Relaxed point defects in Cu2CrSe4 (P-42m)

Each is one defect in a periodic cell, named by the atoms that it adds and removes. Nearby atoms may have rearranged, and its site needn't be the most stable one. Unless it was free, the lattice is the bulk crystal's, which may come from another functional.

Cr in place of one Se atom (Cr9Cu16Se31, charge +2, atomic moments summing to 1.8 μB), relaxed in HSE06:
56
Lattice="0 0 -10.8191 0 10.7401 -5.4095 10.7401 0 -5.4095" pbc="T T T"
Se 9.556 6.424 -17.662
Se 6.426 9.556 -17.656
Cu 10.727 7.977 -16.364
Cu 7.977 10.731 -16.36
Cu 10.707 2.611 -16.214
Cu 8.114 5.299 -16.158
Cr 5.431 5.428 -16.182
Cu 5.302 8.112 -16.154
Cu 2.611 10.703 -16.211
Cr 10.731 10.732 -16.143
Se 9.404 9.405 -14.949
Se 9.598 4.061 -14.757
Se 6.677 6.674 -14.83
Se 4.061 9.594 -14.754
Se 4.219 4.217 -14.747
Se 9.487 1.317 -12.288
Se 1.315 9.487 -12.288
Se 6.624 4.181 -12.197
Se 4.186 6.624 -12.2
Se 9.603 6.596 -12.229
Se 6.595 9.601 -12.227
Se 4.018 1.314 -12.127
Se 1.317 4.018 -12.13
Cr 10.606 10.608 -11.272
Cr 5.297 0.064 -10.789
Cu 5.373 2.742 -10.801
Cr 0.066 5.297 -10.793
Cu 2.744 5.374 -10.806
Cr 5.422 5.421 -10.788
Cu 8.115 5.406 -10.826
Cu 5.407 8.113 -10.824
Se 9.504 9.502 -9.627
Se 6.634 1.252 -9.463
Se 9.568 4.084 -9.499
Se 1.252 6.636 -9.469
Se 4.084 9.565 -9.495
Se 4.211 4.213 -9.359
Se 6.664 6.664 -9.414
Cr 0.319 0.319 -8.495
Se 9.457 1.354 -6.973
Se 1.351 9.465 -6.977
Se 4.197 1.34 -6.845
Se 1.344 4.2 -6.847
Se 6.618 4.183 -6.778
Se 4.19 6.616 -6.779
Cu 2.707 0.113 -5.518
Cu 0.119 2.709 -5.521
Cr 5.356 0.065 -5.42
Cu 7.994 0.193 -5.444
Cu 5.378 2.746 -5.36
Cr 0.068 5.358 -5.422
Cu 2.749 5.381 -5.36
Cu 0.197 7.997 -5.449
Se 1.259 1.259 -3.994
Se 6.554 1.247 -3.94
Se 1.248 6.558 -3.942

Cr in place of one Se atom (Cr9Cu16Se31, charge -2), loosely relaxed in HSE06:
56
Lattice="0 0 -10.8191 0 10.7401 -5.4095 10.7401 0 -5.4095" pbc="T T T"
Se 9.38 9.374 -20.236
Se 9.625 6.343 -17.734
Se 6.348 9.629 -17.726
Cr 10.713 10.711 -16.4
Cu 8.137 5.346 -16.183
Cr 5.444 5.444 -16.212
Cu 5.346 8.137 -16.182
Se 9.403 9.403 -15.153
Se 6.707 6.706 -14.87
Se 4.221 4.224 -14.789
Se 9.577 4.165 -14.7
Se 4.161 9.573 -14.696
Se 9.522 1.357 -12.54
Se 1.357 9.505 -12.523
Se 9.615 6.595 -12.263
Se 6.595 9.612 -12.252
Se 6.62 4.16 -12.214
Se 4.164 6.619 -12.214
Se 3.865 1.363 -11.928
Se 1.361 3.856 -11.939
Cu 7.977 0.062 -11.11
Cu 0.047 7.971 -11.105
Cu 8.131 5.385 -10.863
Cu 5.383 8.128 -10.857
Cr 5.27 0.086 -10.764
Cu 5.388 2.757 -10.764
Cr 0.088 5.266 -10.773
Cu 2.756 5.38 -10.774
Cr 5.443 5.442 -10.818
Cr 10.645 10.655 -10.83
Cu 2.516 0.066 -10.427
Cu 0.066 2.513 -10.432
Se 6.705 1.251 -9.502
Se 9.573 4.062 -9.536
Se 1.253 6.699 -9.509
Se 6.71 6.707 -9.492
Se 4.057 9.569 -9.532
Se 4.266 4.267 -9.337
Cr 0.26 0.239 -8.672
Se 4.168 1.36 -6.857
Se 1.363 4.168 -6.859
Se 6.657 4.179 -6.777
Se 4.182 6.659 -6.779
Se 9.5 1.347 -6.732
Se 1.347 9.511 -6.728
Cu 2.684 0.079 -5.583
Cu 0.075 2.684 -5.592
Cr 0.08 5.347 -5.453
Cr 5.342 0.077 -5.448
Cu 8 0.071 -5.388
Cu 5.385 2.754 -5.391
Cu 2.755 5.388 -5.395
Cu 0.07 8.005 -5.398
Se 1.158 1.165 -4.097
Se 6.543 1.256 -3.981
Se 1.257 6.551 -3.986
